Relaxed surfaces of Bi4As2Se3 (P-3m1)

Miller indices refer to the conventional cell with roughly a = 4.2 Å, c = 17.3 Å. A slab's termination, or an adsorbate's site, needn't be the most stable one. Unless it was free, the lattice is the bulk crystal's, which may come from another functional.

A (0001) slab (2 As, 4 Bi and 3 Se atoms), relaxed in r2SCAN+rVV10:
9
Lattice="4.1736 0 0 -2.0868 3.6145 0 0 0 28.4423" pbc="T T F"
Se 2.087 1.205 7.234
Bi 0 0 8.755
As 0 2.41 10.718
Bi 2.087 1.205 12.288
Se 0 0 14.221
Bi 0 2.41 16.154
As 2.087 1.205 17.725
Bi 0 0 19.688
Se 0 2.41 21.208
